Relaxed structures from a DFT study of Fe on Ga's site at the As core of the 90° Shockley partial in GaAs (F-43m)

They can include metastable forms and reference structures, such as a clean host or a free molecule. Learned potentials proposed many of the starting structures, and made any amorphous part.

The defect in the dipole's cell (As288FeGa287, charge +1, net moment 4 μB), relaxed in r2SCAN:
576
Lattice="19.6274 -19.6999 0.0151 21.968 19.6999 -0.0305 0 0 16.0337" pbc="T T T"
Ga 22.716 -15.988 0.009
As 22.619 -13.534 0.006
Ga 17.986 -12.717 0.009
As 10.98 -10.257 0.02
As 17.964 -10.254 0.006
Ga 20.283 -9.435 0.005
As 20.323 -6.975 0.005
As 27.21 -6.98 0
Ga 22.642 -6.151 0.002
Ga 29.515 -6.18 0.018
Ga 8.601 -6.126 0.015
Ga 15.701 -6.146 0.001
As 36.235 -3.809 -0.003
As 8.509 -3.662 0.017
As 15.826 -3.687 -0.002
As 22.766 -3.691 -0.001
As 29.588 -3.725 0.01
Ga 3.814 -2.871 0.011
Ga 18.188 -2.872 0.002
As 18.523 -0.426 0.001
Ga 1.11 0.421 0.009
As 35.413 2.798 -0.014
As 21.142 2.871 -0.006
As 14.352 3 -0.005
Ga 23.477 3.707 -0.009
Ga 16.642 3.753 -0.003
As 30.594 6.118 0.033
As 16.71 6.186 0.006
As 23.584 6.163 -0.004
Ga 32.935 6.95 -0.006
Ga 19.007 6.99 -0.003
Ga 25.916 6.974 -0.001
As 12.133 9.415 -0.011
As 19.026 9.435 0.003
As 25.95 9.437 -0.003
Ga 14.431 10.211 0.027
Ga 21.324 10.263 -0.007
Ga 28.275 10.259 0.008
As 21.284 12.718 -0.01
As 28.25 12.727 -0.008
Ga 16.693 13.458 -0.005
Ga 23.587 13.541 -0.014
As 23.478 15.998 -0.023
Ga 18.85 16.796 -0.02
As 3.463 -0.416 0.062
Ga 7.895 0.425 0.067
Ga 30.583 3.633 0.056
As 14.405 12.646 0.067
Ga 31.901 -2.962 0.216
Ga 13.896 0.618 0.247
As 32.474 -0.575 0.697
Ga 11.625 0.618 1.328
As 34.743 -0.631 1.776
Ga 12.176 -6.064 1.946
As 12.236 -3.575 1.861
As 28.799 -0.471 1.94
Ga 24.331 0.425 1.926
As 10.963 2.935 1.902
As 16.97 -16.823 2.002
Ga 19.272 -15.986 2.009
As 19.162 -13.534 2.009
As 26.04 -13.499 1.99
Ga 14.461 -12.755 2.012
Ga 21.466 -12.711 2.007
As 14.463 -10.268 2.008
As 21.436 -10.257 2.006
As 28.306 -10.252 1.991
Ga 30.616 -9.498 2.002
Ga 9.817 -9.399 2.027
Ga 16.796 -9.439 2.013
Ga 23.738 -9.429 2.006
As 30.609 -7.074 2.007
As 16.839 -6.969 2.018
As 23.77 -6.978 2.005
As 9.829 -6.904 2.015
Ga 19.176 -6.155 2.011
Ga 26.076 -6.169 2
As 5.026 -3.673 2.023
As 19.305 -3.694 2.016
As 26.172 -3.714 1.995
Ga 35.119 -3.041 2.021
Ga 21.645 -2.86 2
Ga 28.479 -2.925 2.004
Ga 14.674 -2.823 1.982
As 21.97 -0.412 1.981
Ga 17.485 0.426 2.023
Ga 39.269 0.425 1.96
As 4.233 2.877 1.998
As 17.714 2.876 2.003
As 24.635 2.873 1.985
Ga 34.137 3.55 1.998
Ga 20.024 3.701 2
Ga 27.011 3.666 1.991
Ga 6.484 3.765 1.962
Ga 13.211 3.824 1.976
As 27.088 6.138 1.998
As 34.096 6.06 1.99
As 13.267 6.24 2.005
As 20.129 6.154 2.002
Ga 29.435 6.946 2.04
Ga 8.699 7.019 1.95
Ga 15.576 6.986 2.011
Ga 22.44 6.986 2
As 15.581 9.42 2.026
As 22.475 9.444 2
As 29.461 9.434 2.014
Ga 17.875 10.236 2.009
Ga 24.79 10.268 1.999
As 17.837 12.68 2.01
As 24.763 12.73 1.994
Ga 20.12 13.522 1.996
Ga 27.081 13.563 1.999
As 20.011 15.975 1.984
Ga 22.289 16.813 1.979
As 21.97 19.271 1.976
Ga 32.896 -6.292 2.114
Ga 7.345 -2.807 2.06
As 15.181 -0.404 2.064
Ga 4.636 0.432 2.057
As 31.692 2.765 2.119
As 32.861 -3.867 2.236
As 7.026 -0.351 2.198
Ga 31.065 0.362 2.438
As 11.756 -0.367 3.666
Ga 11.172 -2.768 3.917
As 38.095 -0.434 3.92
Ga 27.653 0.403 3.893
Ga 35.705 0.399 3.873
Ga 9.854 3.813 3.933
As 9.843 6.24 3.948
As 20.431 -16.823 4.013
Ga 22.719 -15.986 4.015
As 15.671 -13.548 4.012
As 22.611 -13.538 4.012
Ga 17.99 -12.72 4.012
Ga 24.901 -12.714 4.008
As 10.981 -10.27 4.024
As 17.968 -10.261 4.012
As 24.863 -10.271 4.008
Ga 27.159 -9.471 3.999
Ga 13.302 -9.398 4.004
Ga 20.286 -9.44 4.01
As 20.327 -6.982 4.01
As 27.16 -7.04 4.005
As 13.324 -6.905 3.984
Ga 29.471 -6.327 4.011
Ga 22.641 -6.152 4.007
Ga 15.68 -6.117 4.019
Ga 8.673 -6.019 4.025
As 29.463 -3.914 3.999
As 36.248 -3.78 4.039
As 22.762 -3.697 4.002
As 15.776 -3.647 4.029
As 8.695 -3.506 4.028
Ga 3.789 -2.882 4.016
Ga 18.159 -2.854 4.016
Ga 25.08 -2.875 3.996
As 3.452 -0.425 4.015
As 25.348 -0.422 3.97
Ga 1.125 0.426 3.992
Ga 20.866 0.422 4.013
As 28.148 2.828 4.019
As 35.412 2.845 3.989
As 14.288 2.882 3.964
As 21.151 2.871 4.001
As 7.57 2.995 3.987
Ga 16.587 3.694 4.003
Ga 23.488 3.702 3.992
Ga 37.744 3.692 3.974
As 16.682 6.144 4.014
As 23.596 6.163 3.999
Ga 32.939 6.933 4.002
Ga 12.136 7.024 4.006
Ga 18.986 6.962 4.006
Ga 25.928 6.984 3.998
As 12.128 9.448 4.011
As 19.015 9.411 4.008
As 25.97 9.456 3.999
Ga 14.441 10.198 4.039
Ga 21.313 10.249 4.004
Ga 28.301 10.297 4.009
As 21.276 12.705 3.999
As 28.306 12.783 3.998
Ga 16.695 13.475 4.023
Ga 23.577 13.53 3.995
As 23.461 15.986 3.986
Ga 18.858 16.815 3.983
As 18.508 -0.409 4.064
Ga 14.059 0.418 4.057
Ga 30.575 3.603 4.119
As 30.594 6.094 4.068
As 14.425 12.624 4.078
Ga 31.676 -3.041 4.24
Ga 8.052 0.611 4.261
As 31.154 -0.64 4.772
Ga 10.319 0.612 5.349
As 28.849 -0.621 5.761
As 34.789 -0.485 5.928
Ga 39.256 0.419 5.927
As 10.941 2.931 5.915
As 16.955 -16.827 6.015
Ga 19.263 -15.994 6.018
As 19.155 -13.54 6.02
As 26.04 -13.498 6.025
Ga 14.503 -12.71 6.017
Ga 21.46 -12.719 6.019
As 21.428 -10.265 6.018
As 28.308 -10.254 6.004
As 14.482 -10.239 6.006
Ga 30.611 -9.477 6.032
Ga 9.818 -9.406 6.028
Ga 16.812 -9.428 6.014
Ga 23.73 -9.44 6.011
As 16.852 -6.966 6.01
As 23.756 -6.992 6.013
As 30.606 -7.05 6.039
As 9.829 -6.911 6.027
Ga 19.186 -6.153 6.012
Ga 26.062 -6.2 6.012
Ga 12.173 -6.065 6.008
As 26.129 -3.755 6.011
As 5.004 -3.698 6.013
As 19.313 -3.696 6.009
As 12.227 -3.571 6.003
Ga 28.431 -3.026 5.987
Ga 21.652 -2.865 6.009
Ga 35.084 -2.948 6.02
Ga 7.316 -2.829 6.013
As 21.975 -0.417 6.013
Ga 4.482 0.435 6.039
Ga 24.302 0.437 5.993
As 4.228 2.887 6.007
As 17.695 2.867 6.011
As 24.618 2.882 6.005
Ga 13.233 3.729 5.974
Ga 20.017 3.689 6.003
Ga 26.979 3.695 5.997
Ga 34.236 3.678 6.033
Ga 6.493 3.766 6.018
As 20.125 6.146 6.008
As 34.151 6.144 6.009
As 13.256 6.172 5.995
As 27.077 6.157 6.01
Ga 8.704 7.012 5.968
Ga 15.557 6.965 6.019
Ga 22.437 6.975 6.002
Ga 29.423 6.966 6.044
As 15.576 9.403 6.04
As 22.472 9.434 6.005
As 29.456 9.446 6.019
Ga 17.874 10.218 6.013
Ga 24.787 10.255 6.002
As 17.845 12.661 6.013
As 24.756 12.717 5.997
Ga 20.122 13.526 6.002
Ga 27.071 13.544 5.995
As 20.013 15.983 5.991
Ga 22.293 16.822 5.99
As 21.985 19.282 5.964
Ga 32.904 -6.288 6.093
Ga 14.639 -2.795 6.056
As 6.777 -0.409 6.097
Ga 17.331 0.425 6.067
As 31.908 2.817 6.146
As 32.87 -3.857 6.173
As 14.932 -0.342 6.194
Ga 32.557 0.433 6.461
As 10.188 -0.396 7.671
Ga 10.828 -2.794 7.918
As 25.501 -0.42 7.935
Ga 27.9 0.416 7.897
Ga 35.931 0.382 7.89
Ga 9.868 3.782 7.933
As 20.428 -16.823 8.024
Ga 22.717 -15.988 8.027
As 15.674 -13.536 8.027
As 22.618 -13.534 8.023
Ga 17.992 -12.712 8.027
Ga 24.9 -12.673 8.017
As 10.98 -10.261 8.037
As 17.966 -10.251 8.024
As 24.877 -10.232 8.017
Ga 13.311 -9.424 8.015
Ga 20.284 -9.433 8.022
Ga 27.181 -9.431 8.008
As 20.323 -6.974 8.022
As 27.204 -6.986 8.018
As 13.353 -6.947 7.992
Ga 22.642 -6.151 8.019
Ga 29.509 -6.193 8.037
Ga 8.601 -6.126 8.031
Ga 15.701 -6.147 8.018
As 36.233 -3.799 8.007
As 8.51 -3.662 8.033
As 15.826 -3.687 8.015
As 22.764 -3.691 8.017
As 29.568 -3.738 8.032
Ga 3.816 -2.871 8.028
Ga 18.188 -2.873 8.019
Ga 25.086 -2.862 8.011
As 18.523 -0.427 8.018
As 38.234 -0.441 7.964
Ga 1.115 0.422 8.027
Ga 20.851 0.424 8.001
As 35.44 2.818 8.023
As 7.621 2.892 8.001
As 21.141 2.87 8.011
As 28.184 2.856 7.979
As 14.351 3 8.012
Ga 23.475 3.707 8.007
Ga 37.749 3.704 8.005
Ga 16.642 3.753 8.014
As 30.599 6.101 8.043
As 9.837 6.212 7.967
As 16.709 6.185 8.023
As 23.583 6.163 8.011
Ga 32.938 6.946 8.017
Ga 12.137 6.987 7.997
Ga 19.007 6.988 8.014
Ga 25.914 6.975 8.014
As 12.133 9.415 8.007
As 19.028 9.432 8.019
As 25.949 9.438 8.012
Ga 14.432 10.208 8.044
Ga 21.325 10.262 8.01
Ga 28.274 10.261 8.021
As 21.287 12.717 8.006
As 28.249 12.728 8.007
Ga 16.693 13.461 8.008
Ga 23.588 13.54 8.003
As 23.481 15.998 7.994
Ga 18.853 16.794 7.997
As 3.467 -0.416 8.079
Ga 7.895 0.425 8.084
Ga 30.592 3.611 8.102
As 14.406 12.645 8.087
Ga 31.882 -3.012 8.236
Ga 13.896 0.617 8.264
As 32.436 -0.622 8.747
Ga 11.625 0.618 9.345
As 34.729 -0.623 9.768
As 12.236 -3.575 9.878
Ga 24.328 0.427 9.948
As 10.963 2.935 9.919
As 16.975 -16.821 10.03
Ga 19.277 -15.985 10.031
As 19.164 -13.533 10.028
As 26.04 -13.499 10.007
Ga 14.462 -12.754 10.033
Ga 21.467 -12.71 10.025
As 14.463 -10.268 10.026
As 21.436 -10.257 10.024
As 28.306 -10.252 10.009
Ga 30.616 -9.499 10.021
Ga 9.817 -9.398 10.043
Ga 16.796 -9.438 10.031
Ga 23.738 -9.429 10.024
As 30.608 -7.075 10.027
As 16.839 -6.968 10.035
As 23.77 -6.978 10.022
As 9.829 -6.903 10.031
Ga 19.176 -6.155 10.028
Ga 26.076 -6.169 10.019
Ga 12.177 -6.063 9.963
As 5.026 -3.673 10.04
As 19.305 -3.694 10.034
As 26.171 -3.714 10.015
Ga 35.108 -3.042 10.027
Ga 21.645 -2.86 10.019
Ga 28.477 -2.925 10.035
Ga 14.674 -2.823 9.999
As 28.796 -0.472 9.959
As 21.968 -0.412 9.998
Ga 17.486 0.425 10.04
Ga 39.278 0.428 9.986
As 4.233 2.877 10.016
As 17.713 2.875 10.02
As 24.634 2.874 10
Ga 34.141 3.553 10.033
Ga 20.023 3.701 10.017
Ga 27.009 3.671 10.01
Ga 6.484 3.765 9.979
Ga 13.211 3.824 9.993
As 27.086 6.142 10.011
As 34.097 6.061 10.014
As 13.267 6.24 10.022
As 20.129 6.154 10.019
Ga 8.699 7.019 9.968
Ga 15.576 6.986 10.028
Ga 22.44 6.986 10.017
Ga 29.432 6.953 10.046
As 15.581 9.42 10.044
As 22.475 9.444 10.017
As 29.46 9.439 10.023
Ga 17.876 10.235 10.023
Ga 24.79 10.268 10.015
As 17.838 12.679 10.021
As 24.764 12.73 10.011
Ga 20.122 13.52 10.012
Ga 27.081 13.563 10.015
As 20.013 15.974 9.999
Ga 22.291 16.813 9.995
As 21.976 19.271 9.994
Ga 32.895 -6.295 10.135
Ga 7.346 -2.807 10.077
As 15.182 -0.404 10.081
Ga 4.638 0.432 10.075
As 7.027 -0.351 10.216
As 31.696 2.764 10.157
As 32.855 -3.868 10.264
Ga 31.046 0.371 10.505
As 11.757 -0.367 11.682
Ga 11.172 -2.767 11.934
As 38.086 -0.439 11.926
Ga 27.657 0.407 11.918
Ga 35.684 0.38 11.942
As 20.433 -16.823 12.034
Ga 22.72 -15.985 12.034
As 15.666 -13.552 12.032
As 22.613 -13.538 12.03
Ga 17.986 -12.723 12.03
Ga 24.903 -12.712 12.025
As 10.981 -10.265 12.041
As 17.967 -10.263 12.03
As 24.865 -10.268 12.026
Ga 27.161 -9.467 12.017
Ga 13.302 -9.395 12.022
Ga 20.285 -9.441 12.028
As 20.327 -6.983 12.027
As 27.165 -7.035 12.023
As 13.324 -6.903 12.001
Ga 29.475 -6.315 12.031
Ga 22.641 -6.152 12.025
Ga 15.68 -6.117 12.036
Ga 8.673 -6.019 12.042
As 29.479 -3.901 12.022
As 36.248 -3.786 12.043
As 22.762 -3.697 12.021
As 15.776 -3.647 12.046
As 8.695 -3.506 12.045
Ga 3.789 -2.883 12.034
Ga 18.159 -2.854 12.033
Ga 25.081 -2.873 12.016
As 3.453 -0.426 12.033
As 25.35 -0.42 11.987
Ga 1.126 0.425 12.011
Ga 20.867 0.423 12.032
As 28.147 2.837 12.032
As 35.398 2.83 12.023
As 14.289 2.883 11.98
As 21.152 2.872 12.017
As 7.57 2.995 12.005
Ga 16.587 3.694 12.02
Ga 23.488 3.702 12.009
Ga 37.729 3.685 11.997
Ga 9.854 3.813 11.951
As 16.683 6.144 12.031
As 9.843 6.239 11.965
As 23.597 6.164 12.015
Ga 32.937 6.939 12.025
Ga 12.136 7.024 12.023
Ga 18.986 6.963 12.022
Ga 25.929 6.985 12.015
As 12.128 9.448 12.028
As 19.015 9.413 12.024
As 25.97 9.456 12.015
Ga 21.313 10.249 12.021
Ga 28.301 10.297 12.023
As 21.276 12.705 12.016
As 28.306 12.783 12.013
Ga 16.695 13.473 12.032
Ga 23.577 13.529 12.012
As 23.46 15.985 12.003
Ga 18.856 16.812 11.995
As 18.509 -0.408 12.082
Ga 14.059 0.418 12.074
Ga 30.566 3.645 12.145
As 30.585 6.122 12.071
Ga 14.44 10.2 12.056
As 14.423 12.625 12.098
Ga 31.682 -2.989 12.266
Ga 8.052 0.61 12.279
As 31.23 -0.584 12.825
Ga 10.318 0.612 13.365
As 28.879 -0.61 13.766
As 34.719 -0.54 13.943
Ga 39.245 0.412 13.943
As 10.942 2.931 13.932
As 16.95 -16.832 14.032
Ga 19.258 -15.997 14.035
As 19.153 -13.542 14.037
As 26.04 -13.498 14.042
Ga 14.489 -12.716 14.034
Ga 21.459 -12.72 14.036
As 21.428 -10.265 14.035
As 28.308 -10.252 14.021
As 14.479 -10.242 14.022
Ga 30.611 -9.475 14.049
Ga 9.818 -9.403 14.045
Ga 16.809 -9.43 14.031
Ga 23.73 -9.438 14.028
As 16.852 -6.967 14.027
As 23.758 -6.99 14.03
As 9.829 -6.908 14.044
Ga 19.185 -6.154 14.029
Ga 26.064 -6.194 14.029
Ga 12.174 -6.064 14.024
As 5.004 -3.699 14.03
As 19.313 -3.696 14.026
As 26.139 -3.749 14.028
As 12.227 -3.57 14.02
Ga 28.44 -3.007 14.005
Ga 35.108 -2.953 14.034
Ga 21.652 -2.865 14.026
Ga 7.315 -2.83 14.03
As 21.978 -0.417 14.03
Ga 24.306 0.436 14.012
As 4.229 2.887 14.025
As 17.696 2.867 14.028
As 24.617 2.882 14.021
Ga 13.233 3.729 13.991
Ga 20.018 3.69 14.02
Ga 26.978 3.696 14.013
Ga 34.162 3.651 14.046
Ga 6.494 3.767 14.035
As 20.125 6.147 14.025
As 34.141 6.132 14.025
As 13.256 6.171 14.012
As 27.077 6.159 14.027
Ga 8.704 7.013 13.985
Ga 15.557 6.966 14.036
Ga 22.439 6.975 14.02
As 22.472 9.434 14.022
As 29.455 9.452 14.036
Ga 17.873 10.22 14.029
Ga 24.788 10.255 14.02
As 17.843 12.663 14.028
As 24.755 12.716 14.015
Ga 20.12 13.526 14.019
Ga 27.071 13.541 14.012
As 20.009 15.982 14.006
Ga 22.289 16.821 14.005
As 21.979 19.281 13.978
As 30.607 -7.048 14.056
Ga 32.9 -6.272 14.11
Ga 14.639 -2.794 14.073
As 6.777 -0.41 14.114
Ga 4.481 0.434 14.057
Ga 17.332 0.425 14.084
As 31.826 2.814 14.131
Ga 29.421 6.974 14.062
As 15.576 9.404 14.056
As 32.879 -3.846 14.189
As 14.932 -0.341 14.211
Fe 32.583 0.508 14.541
As 10.188 -0.396 15.688
Ga 10.828 -2.793 15.935
Ga 35.893 0.349 15.884
Ga 27.921 0.413 15.891
Ga 9.868 3.782 15.949
As 20.428 -16.824 16.039
As 15.667 -13.544 16.04
Ga 24.9 -12.671 16.034
As 24.879 -10.23 16.034
Ga 13.311 -9.423 16.031
Ga 27.183 -9.426 16.025
As 13.353 -6.946 16.008
Ga 25.089 -2.858 16.024
As 25.511 -0.418 15.953
As 38.218 -0.444 15.976
Ga 20.852 0.424 16.017
As 7.622 2.892 16.018
As 28.18 2.858 15.995
Ga 37.722 3.693 16.013
As 9.837 6.212 15.984
Ga 12.137 6.987 16.013
